Relaxed crystal structures

CaSnBr4 (C2/m), relaxed in r2SCAN+rVV10:
{"group": "C2/m", "cell": {"a": 14.493, "b": 4.25, "c": 7.462, "beta": 120.43}, "sites": [["Ca", "2a", 0, 0, 0], ["Sn", "2d", 0, 0.5, 0.5], ["Br", "4i", 0.1293, 0, 0.8057], ["Br", "4i", 0.3738, 0, 0.7158]]}

Cs4Sn3Br12 (R-3m), relaxed in r2SCAN+rVV10:
{"group": "R-3m", "cell": {"a": 7.835, "c": 39.369}, "sites": [["Cs", "6c", 0, 0, 0.128], ["Cs", "6c", 0, 0, 0.3803], ["Sn", "3a", 0, 0, 0], ["Sn", "6c", 0, 0, 0.2421], ["Br", "18h", 0.3222, 0.1611, 0.0389], ["Br", "18h", 0.4996, 0.5004, 0.1265]]}

Cs4Sn3Br12 (P4/m), relaxed in r2SCAN+rVV10:
{"group": "P4/m", "cell": {"a": 7.794, "c": 11.378}, "sites": [["Cs", "4i", 0, 0.5, 0.2715], ["Sn", "1b", 0, 0, 0.5], ["Sn", "1a", 0, 0, 0], ["Sn", "1c", 0.5, 0.5, 0], ["Br", "4j", 0.1817, 0.3139, 0], ["Br", "4k", 0.2414, 0.2398, 0.5], ["Br", "2g", 0, 0, 0.2576], ["Br", "2h", 0.5, 0.5, 0.2512]]}

Cs4Sn3Br12 (R3m), relaxed in r2SCAN+rVV10:
{"group": "R3m", "cell": {"a": 7.837, "c": 39.432}, "sites": [["Cs", "3a", 0, 0, 0.3783], ["Cs", "3a", 0, 0, 0.1404], ["Cs", "3a", 0, 0, 0.883], ["Cs", "3a", 0, 0, 0.6284], ["Sn", "3a", 0, 0, 0.0005], ["Sn", "3a", 0, 0, 0.7566], ["Sn", "3a", 0, 0, 0.5163], ["Br", "9b", 0.3192, 0.1596, 0.0416], ["Br", "9b", 0.5024, 0.4976, 0.1278], ["Br", "9b", 0.1646, 0.3292, 0.2188], ["Br", "9b", 0.6774, 0.8387, 0.9644]]}

Rb4Sn3Br12 (R-3), relaxed in r2SCAN+rVV10:
{"group": "R-3", "cell": {"a": 7.831, "c": 38.576}, "sites": [["Rb", "6c", 0, 0, 0.1305], ["Rb", "6c", 0, 0, 0.3881], ["Sn", "3a", 0, 0, 0], ["Sn", "6c", 0, 0, 0.2429], ["Br", "18f", 0.316, 0.21, 0.0396], ["Br", "18f", 0.5499, 0.5466, 0.1272]]}

Cs4Sn3Br12 (P4/m), no spin, relaxed in r2SCAN+rVV10:
{"group": "P4/m", "cell": {"a": 7.792, "c": 11.377}, "sites": [["Cs", "4i", 0, 0.5, 0.2718], ["Sn", "1a", 0, 0, 0], ["Sn", "1b", 0, 0, 0.5], ["Sn", "1c", 0.5, 0.5, 0], ["Br", "2g", 0, 0, 0.2576], ["Br", "2h", 0.5, 0.5, 0.2511], ["Br", "4j", 0.1815, 0.3141, 0], ["Br", "4k", 0.2401, 0.7584, 0.5]]}
